Relaxed structures: P-4m2 AlInAs2(100) [zincblende (110)] on I-42m Cu2CdGeSe4(001)

4 cells of AlInAs2(100) on 3 of Cu2CdGeSe4(001), with [010] along [110]; the film is strained by +3.5% and −1.7% in the plane and −1.0% along its normal. The learned potential PET-MAD placed the film on the substrate, for up to three pairs of terminations. DFT then relaxed up to 6 Å on each side of the interface, with the rest of the substrate held and the rest of the film rigid, and the same atoms of each slab alone.

The interface (24 Al, 48 As, 12 Cd, 24 Cu, 12 Ge, 24 In and 48 Se atoms), relaxed in r2SCAN+rVV10:
192
Lattice="5.754 5.754 0 -11.5081 5.754 0 0 0 60.48" pbc="T T F"
Se -1.153 1.435 7.931
Se -4.588 4.33 7.929
Se 1.166 4.33 7.929
Cu -8.629 5.766 7.876
Cu -2.875 5.766 7.876
Cu 2.879 5.766 7.876
Se -6.907 7.189 7.931
Se -1.153 7.189 7.931
Se -4.588 10.084 7.929
Cd -2.88 2.876 9.384
Cd 2.874 2.876 9.384
Cd -2.88 8.63 9.384
Ge -5.756 5.752 9.457
Ge -0.001 5.752 9.457
Ge 5.752 5.752 9.457
Se -7.095 4.424 10.945
Se -1.341 4.424 10.945
Se 4.413 4.424 10.945
Se -10.17 7.083 10.945
Se -4.416 7.083 10.945
Se 1.338 7.083 10.945
Cu -5.754 2.877 12.195
Cu 0 2.877 12.195
Cu -8.631 5.754 12.195
Cu -2.877 5.754 12.195
Cu 2.877 5.754 12.195
Cu -5.754 8.631 12.195
Se -1.55 1.55 13.458
Se -4.204 4.204 13.458
Se 1.55 4.204 13.458
Se -7.304 7.304 13.458
Se -1.55 7.304 13.458
Se -4.204 9.958 13.458
Cd 0 0 14.954
Ge -2.877 2.877 14.954
Ge 2.877 2.877 14.954
Cd -5.754 5.754 14.954
Cd 0 5.754 14.954
Ge -2.877 8.631 14.954
Se 1.55 1.55 16.45
Se -7.304 4.204 16.45
Se -1.55 4.204 16.45
Se 4.204 4.204 16.45
Se -4.204 7.304 16.45
Se 1.55 7.304 16.45
Cu -5.754 2.877 17.713
Cu 0 2.877 17.713
Cu -8.631 5.754 17.713
Cu -2.877 5.754 17.713
Cu 2.877 5.754 17.713
Cu -5.754 8.631 17.713
Se -1.327 1.327 18.977
Se -4.427 4.427 18.977
Se 1.327 4.427 18.977
Se -7.081 7.081 18.977
Se -1.327 7.081 18.977
Se -4.427 10.181 18.977
Ge 0 0 20.473
Cd -2.877 2.877 20.473
Cd 2.877 2.877 20.473
Ge -5.754 5.754 20.473
Ge 0 5.754 20.473
Cd -2.877 8.631 20.473
Se 1.327 1.327 21.969
Se -7.081 4.427 21.969
Se -1.327 4.427 21.969
Se 4.427 4.427 21.969
Se -4.427 7.081 21.969
Se 1.327 7.081 21.969
Cu -0.009 8.621 23.14
Cu -2.879 5.747 23.187
Cu 2.873 5.748 23.25
Cu -5.758 8.629 23.242
Cu 0.005 2.884 23.252
Cu -8.634 5.755 23.27
Se -4.203 4.153 24.339
Se -1.563 7.34 24.348
Se -1.508 1.508 24.512
Se 1.566 4.196 24.537
Se -7.354 7.378 24.547
Se -4.29 10.019 24.542
Cd -5.688 5.768 25.788
Ge -2.89 2.896 25.896
Cd -0.049 5.791 25.904
Ge -2.897 8.595 25.866
Cd -0.006 0.083 26.191
Ge 2.836 2.915 26.166
Se -7.426 4.383 27.316
Se -1.764 4.395 27.294
Se -4.023 7.106 27.293
Se 1.643 7.206 27.394
Cu -5.755 2.947 27.709
Se -9.914 7.299 27.694
Se -7.237 9.983 27.777
Cu -0.229 2.93 28.287
Cu -5.507 8.562 28.455
As 0.884 4.772 29.77
As -6.407 6.495 29.782
As -1.802 1.83 29.869
Al -7.074 4.121 30.047
Al 3.298 5.208 30.043
As -3.725 9.319 29.973
Al -4.122 6.978 30.446
Al 0.404 2.512 30.616
In -3.126 3.056 31.806
In -0.204 5.992 31.836
As -0.029 8.635 31.835
As -2.811 5.665 32.014
In -7.338 7.405 32.06
As -7.224 10.003 32.09
In -4.65 10.291 32.173
As -9.911 7.083 32.294
As -2.026 1.976 34.01
Al -6.688 3.789 34.03
As 0.861 4.879 34.025
Al 0.421 2.439 34.148
Al 3.298 5.287 34.101
As -6.23 6.217 34.104
Al -3.807 6.664 34.085
As -3.369 9.095 34.114
In -3.123 3.093 36.132
As -2.858 5.709 36.131
In -0.246 5.97 36.132
As -10.051 7.147 36.131
In -7.438 7.408 36.132
As 0.019 8.586 36.131
As -7.174 10.024 36.131
In -4.561 10.285 36.132
As -1.956 1.926 38.18
Al 0.472 2.376 38.179
Al -6.72 3.814 38.179
As 0.921 4.803 38.18
Al 3.349 5.253 38.179
As -6.271 6.241 38.18
Al -3.843 6.691 38.179
As -3.394 9.118 38.18
In -3.123 3.093 40.229
As -2.858 5.709 40.228
In -0.246 5.97 40.229
As -10.051 7.147 40.228
In -7.438 7.408 40.229
As 0.019 8.586 40.228
As -7.174 10.024 40.228
In -4.561 10.285 40.229
As -1.956 1.926 42.277
Al 0.472 2.376 42.276
Al -6.72 3.814 42.276
As 0.921 4.803 42.277
Al 3.349 5.253 42.276
As -6.271 6.241 42.277
Al -3.843 6.691 42.276
As -3.394 9.118 42.277
In -3.123 3.093 44.326
As -2.858 5.709 44.324
In -0.246 5.97 44.326
As -10.051 7.147 44.324
In -7.438 7.408 44.326
As 0.019 8.586 44.324
As -7.174 10.024 44.324
In -4.561 10.285 44.326
As -1.956 1.926 46.374
Al 0.472 2.376 46.373
Al -6.72 3.814 46.373
As 0.921 4.803 46.374
Al 3.349 5.253 46.373
As -6.271 6.241 46.374
Al -3.843 6.691 46.373
As -3.394 9.118 46.374
In -3.133 3.105 48.395
As -2.878 5.728 48.433
In -0.256 5.982 48.395
As -10.07 7.166 48.433
In -7.448 7.421 48.395
As -0.001 8.605 48.433
As -7.193 10.043 48.433
In -4.571 10.298 48.395
As -1.959 1.93 50.474
Al 0.472 2.377 50.535
Al -6.72 3.815 50.535
As 0.918 4.807 50.474
Al 3.349 5.254 50.535
As -6.274 6.245 50.474
Al -3.843 6.692 50.535
As -3.397 9.122 50.474
In -3.439 3.408 52.009
In -0.562 6.285 52.009
In -7.755 7.724 52.009
In -4.878 10.601 52.009
As 1.316 1.531 52.683
As -5.876 2.969 52.683
As 4.193 4.408 52.683
As -2.999 5.846 52.683

The strained slab of P-4m2 AlInAs2(100) [zincblende (110)] alone (24 Al, 48 As and 24 In atoms), relaxed in r2SCAN+rVV10:
96
Lattice="5.754 5.754 0 -11.5081 5.754 0 0 0 36" pbc="T T F"
As -2.071 2.051 6.497
As 0.806 4.928 6.497
As -6.386 6.367 6.497
As -3.509 9.243 6.497
Al 0.153 2.704 7.268
Al -7.039 4.143 7.268
Al 3.03 5.581 7.268
Al -4.162 7.019 7.268
In -3.127 3.109 8.693
In -0.25 5.986 8.693
In -7.442 7.425 8.693
In -4.565 10.302 8.693
As -2.861 5.721 8.87
As -10.054 7.159 8.87
As 0.016 8.598 8.87
As -7.177 10.036 8.87
As -2.005 1.989 10.839
As 0.872 4.866 10.839
As -6.321 6.304 10.84
As -3.444 9.181 10.839
Al 0.44 2.42 10.902
Al -6.752 3.859 10.902
Al 3.317 5.297 10.902
Al -3.875 6.736 10.902
In -3.146 3.128 12.928
As -2.882 5.744 12.926
In -0.269 6.005 12.928
As -10.074 7.182 12.926
In -7.462 7.443 12.928
As -0.005 8.621 12.926
As -7.197 10.059 12.926
In -4.585 10.32 12.928
As -1.979 1.961 14.976
Al 0.449 2.411 14.974
Al -6.744 3.849 14.974
As 0.898 4.838 14.976
Al 3.326 5.288 14.974
As -6.295 6.276 14.976
Al -3.867 6.726 14.974
As -3.418 9.153 14.976
In -3.146 3.128 17.024
As -2.882 5.744 17.023
In -0.269 6.005 17.024
As -10.074 7.182 17.023
In -7.462 7.443 17.024
As -0.005 8.621 17.023
As -7.197 10.059 17.023
In -4.585 10.32 17.024
As -1.979 1.961 19.072
Al 0.449 2.411 19.071
Al -6.744 3.849 19.071
As 0.898 4.838 19.072
Al 3.326 5.288 19.071
As -6.295 6.276 19.072
Al -3.867 6.726 19.071
As -3.418 9.153 19.072
In -3.146 3.128 21.121
As -2.882 5.744 21.12
In -0.269 6.005 21.121
As -10.074 7.182 21.12
In -7.462 7.443 21.121
As -0.005 8.621 21.12
As -7.197 10.059 21.12
In -4.585 10.32 21.121
As -1.979 1.961 23.169
Al 0.449 2.411 23.168
Al -6.744 3.849 23.168
As 0.898 4.838 23.169
Al 3.326 5.288 23.168
As -6.295 6.276 23.169
Al -3.867 6.726 23.168
As -3.418 9.153 23.169
As 1.414 1.447 25.229
In -3.156 3.14 25.191
As 4.291 4.324 25.229
As -2.901 5.763 25.229
In -0.279 6.017 25.191
In -7.472 7.456 25.191
As -0.024 8.64 25.229
In -4.595 10.333 25.191
As -1.982 1.965 27.269
Al 0.449 2.411 27.331
Al -6.744 3.85 27.331
As 0.895 4.842 27.269
Al 3.326 5.288 27.331
As -6.298 6.28 27.269
Al -3.867 6.727 27.331
As -3.421 9.157 27.269
In -3.463 3.443 28.804
In -0.586 6.32 28.804
In -7.779 7.759 28.804
In -4.901 10.636 28.804
As 1.293 1.565 29.478
As -5.9 3.004 29.478
As 4.17 4.442 29.478
As -3.023 5.881 29.478

The interface (24 Al, 48 As, 12 Cd, 24 Cu, 12 Ge, 24 In and 48 Se atoms), relaxed in r2SCAN+rVV10:
192
Lattice="5.754 5.754 0 -11.5081 5.754 0 0 0 60.48" pbc="T T F"
Cu -8.629 5.766 7.729
Cu -2.875 5.766 7.729
Cu 2.879 5.766 7.729
Se -1.153 1.435 7.784
Se -4.588 4.33 7.782
Se 1.166 4.33 7.782
Se -6.907 7.189 7.784
Se -1.153 7.189 7.784
Se -4.588 10.084 7.782
Cd -2.88 2.876 9.237
Cd 2.874 2.876 9.237
Cd -2.88 8.63 9.237
Ge -5.756 5.752 9.31
Ge -0.001 5.752 9.31
Ge 5.752 5.752 9.31
Se -7.095 4.424 10.798
Se -1.341 4.424 10.798
Se 4.413 4.424 10.798
Se -10.17 7.083 10.798
Se -4.416 7.083 10.798
Se 1.338 7.083 10.798
Cu -5.754 2.877 12.048
Cu 0 2.877 12.048
Cu -8.631 5.754 12.048
Cu -2.877 5.754 12.048
Cu 2.877 5.754 12.048
Cu -5.754 8.631 12.048
Se -1.55 1.55 13.311
Se -4.204 4.204 13.311
Se 1.55 4.204 13.311
Se -7.304 7.304 13.311
Se -1.55 7.304 13.311
Se -4.204 9.958 13.311
Cd 0 0 14.807
Ge -2.877 2.877 14.807
Ge 2.877 2.877 14.807
Cd -5.754 5.754 14.807
Cd 0 5.754 14.807
Ge -2.877 8.631 14.807
Se 1.55 1.55 16.303
Se -7.304 4.204 16.303
Se -1.55 4.204 16.303
Se 4.204 4.204 16.303
Se -4.204 7.304 16.303
Se 1.55 7.304 16.303
Cu -5.754 2.877 17.566
Cu 0 2.877 17.566
Cu -8.631 5.754 17.566
Cu -2.877 5.754 17.566
Cu 2.877 5.754 17.566
Cu -5.754 8.631 17.566
Se -1.327 1.327 18.83
Se -4.427 4.427 18.83
Se 1.327 4.427 18.83
Se -7.081 7.081 18.83
Se -1.327 7.081 18.83
Se -4.427 10.181 18.83
Ge 0 0 20.326
Cd -2.877 2.877 20.326
Cd 2.877 2.877 20.326
Ge -5.754 5.754 20.326
Ge 0 5.754 20.326
Cd -2.877 8.631 20.326
Se 1.327 1.327 21.822
Se -7.081 4.427 21.822
Se -1.327 4.427 21.822
Se 4.427 4.427 21.822
Se -4.427 7.081 21.822
Se 1.327 7.081 21.822
Cu -0.002 2.876 23.011
Cu -2.892 5.742 23.098
Cu -8.625 5.759 23.111
Cu 2.877 5.75 23.053
Cu -0.027 8.607 23.078
Cu -5.733 8.652 23.124
Se -1.53 1.559 24.225
Se 1.578 4.139 24.226
Se -4.294 4.237 24.338
Se -7.249 7.268 24.389
Se -1.609 7.344 24.369
Se -4.171 9.964 24.423
Ge -2.91 2.838 25.683
Cd 0.052 5.751 25.652
Cd 5.712 5.773 25.83
Ge -8.622 8.639 25.801
Cd -5.73 5.79 26.006
Ge -2.887 8.629 25.994
Se -1.729 4.377 27.118
Se 1.756 7.087 27.119
Se 4.005 4.372 27.242
Se -9.861 7.219 27.324
Cu -0.041 2.939 27.474
Se -7.132 4.091 27.545
Se -4.167 7.292 27.518
Cu -5.917 8.745 28.242
Cu 0.237 8.354 28.428
As -4.843 10.486 29.835
As -0.566 6.392 29.864
As -7.558 7.59 29.867
As -3.632 3.418 29.984
In -1.04 3.815 30.085
In -8.031 5.043 30.071
In 1.935 6.644 30.453
In -5.113 8.004 30.62
As 0.439 2.407 31.836
Al -8.581 8.504 31.9
Al -5.694 11.45 31.914
As -6.774 3.817 32.039
As 3.393 5.187 31.988
Al -4.347 4.211 32.146
Al -1.348 7.135 32.072
As -3.748 6.605 32.217
In -0.651 3.495 34.019
As -3.273 3.226 34.132
In -7.919 4.98 34.091
As -0.394 6.113 34.109
In 2.212 6.37 34.076
As -7.668 7.596 34.059
In -5.051 7.89 34.141
As -4.778 10.507 34.056
As 0.469 2.362 36.132
As -6.723 3.801 36.132
Al -4.295 4.251 36.131
As 3.346 5.239 36.132
As -3.846 6.678 36.132
Al -1.418 7.128 36.131
Al -8.611 8.566 36.131
Al -5.734 11.443 36.131
As -3.311 3.268 38.18
In -0.698 3.529 38.181
In -7.89 4.968 38.181
As -0.433 6.145 38.18
In 2.179 6.406 38.181
As -7.626 7.584 38.18
In -5.013 7.845 38.181
As -4.749 10.461 38.18
As 0.469 2.362 40.229
As -6.723 3.801 40.229
Al -4.295 4.251 40.228
As 3.346 5.239 40.229
As -3.846 6.678 40.229
Al -1.418 7.128 40.228
Al -8.611 8.566 40.228
Al -5.734 11.443 40.228
As -3.311 3.268 42.276
In -0.698 3.529 42.278
In -7.89 4.968 42.278
As -0.433 6.145 42.276
In 2.179 6.406 42.278
As -7.626 7.584 42.276
In -5.013 7.845 42.278
As -4.749 10.461 42.276
As 0.469 2.362 44.326
As -6.723 3.801 44.326
Al -4.295 4.251 44.325
As 3.346 5.239 44.326
As -3.846 6.678 44.326
Al -1.418 7.128 44.325
Al -8.611 8.566 44.325
Al -5.734 11.443 44.325
As -3.311 3.268 46.373
In -0.698 3.529 46.375
In -7.89 4.968 46.375
As -0.433 6.145 46.373
In 2.179 6.406 46.375
As -7.626 7.584 46.373
In -5.013 7.845 46.375
As -4.749 10.461 46.373
Al -4.305 4.264 48.396
Al -1.428 7.141 48.396
Al -8.621 8.579 48.396
Al -5.744 11.456 48.396
As 0.451 2.385 48.452
As -6.742 3.824 48.452
As 3.328 5.262 48.452
As -3.865 6.701 48.452
As -3.292 3.248 50.418
As -0.415 6.125 50.418
As -7.608 7.564 50.418
As -4.731 10.441 50.418
In -0.679 3.513 50.594
In -7.872 4.951 50.594
In 2.198 6.39 50.594
In -4.995 7.828 50.594
Al -0.267 0.216 52.032
Al 2.61 3.093 52.032
Al -4.582 4.531 52.032
Al -1.705 7.408 52.032
As 0.386 2.44 52.779
As -6.807 3.878 52.779
As 3.263 5.317 52.779
As -3.93 6.755 52.779

The strained slab of P-4m2 AlInAs2(100) [zincblende (110)] alone (24 Al, 48 As and 24 In atoms), relaxed in r2SCAN+rVV10:
96
Lattice="5.754 5.754 0 -11.5081 5.754 0 0 0 36" pbc="T T F"
As -3.434 3.387 6.516
As -0.557 6.265 6.516
As -7.75 7.703 6.516
As -4.872 10.58 6.516
In -0.994 3.824 7.178
In -8.186 5.263 7.178
In 1.884 6.701 7.178
In -5.309 8.14 7.178
As 0.478 2.353 8.722
As -6.714 3.791 8.721
Al -4.275 4.229 8.67
As 3.356 5.23 8.722
As -3.837 6.668 8.721
Al -1.398 7.106 8.67
Al -8.59 8.544 8.67
Al -5.713 11.421 8.67
As -3.313 3.268 10.776
In -0.692 3.524 10.801
In -7.885 4.963 10.8
As -0.436 6.145 10.776
In 2.184 6.401 10.801
As -7.628 7.583 10.776
In -5.008 7.84 10.8
As -4.751 10.46 10.776
As 0.479 2.352 12.834
As -6.713 3.79 12.834
Al -4.285 4.24 12.832
As 3.356 5.229 12.834
As -3.836 6.667 12.834
Al -1.408 7.117 12.832
Al -8.601 8.556 12.832
Al -5.724 11.433 12.832
As -3.301 3.258 14.881
In -0.688 3.519 14.883
In -7.88 4.957 14.883
As -0.424 6.135 14.881
In 2.189 6.396 14.883
As -7.616 7.573 14.881
In -5.004 7.834 14.883
As -4.739 10.45 14.881
As 0.479 2.352 16.93
As -6.713 3.79 16.93
Al -4.285 4.24 16.929
As 3.356 5.229 16.93
As -3.836 6.667 16.93
Al -1.408 7.117 16.929
Al -8.601 8.556 16.929
Al -5.724 11.433 16.929
As -3.301 3.258 18.978
In -0.688 3.519 18.979
In -7.88 4.957 18.979
As -0.424 6.135 18.978
In 2.189 6.396 18.979
As -7.616 7.573 18.978
In -5.004 7.834 18.979
As -4.739 10.45 18.978
As 0.479 2.352 21.027
As -6.713 3.79 21.027
Al -4.285 4.24 21.026
As 3.356 5.229 21.027
As -3.836 6.667 21.027
Al -1.408 7.117 21.026
Al -8.601 8.556 21.026
Al -5.724 11.433 21.026
As -3.301 3.258 23.075
In -0.688 3.519 23.076
In -7.88 4.957 23.076
As -0.424 6.135 23.075
In 2.189 6.396 23.076
As -7.616 7.573 23.075
In -5.004 7.834 23.076
As -4.739 10.45 23.075
Al -4.295 4.253 25.097
Al -1.418 7.13 25.097
Al -8.611 8.569 25.097
Al -5.734 11.446 25.097
As 0.46 2.374 25.153
As -6.732 3.813 25.153
As 3.337 5.251 25.153
As -3.855 6.69 25.153
As -3.282 3.238 27.119
As -0.405 6.115 27.119
As -7.598 7.553 27.119
As -4.721 10.43 27.119
In -0.669 3.502 27.295
In -7.862 4.941 27.295
In 2.208 6.379 27.295
In -4.985 7.818 27.295
Al -0.257 0.205 28.733
Al 2.62 3.082 28.733
Al -4.572 4.521 28.733
Al -1.695 7.398 28.733
As 0.396 2.429 29.48
As -6.797 3.868 29.48
As 3.273 5.306 29.48
As -3.92 6.745 29.48
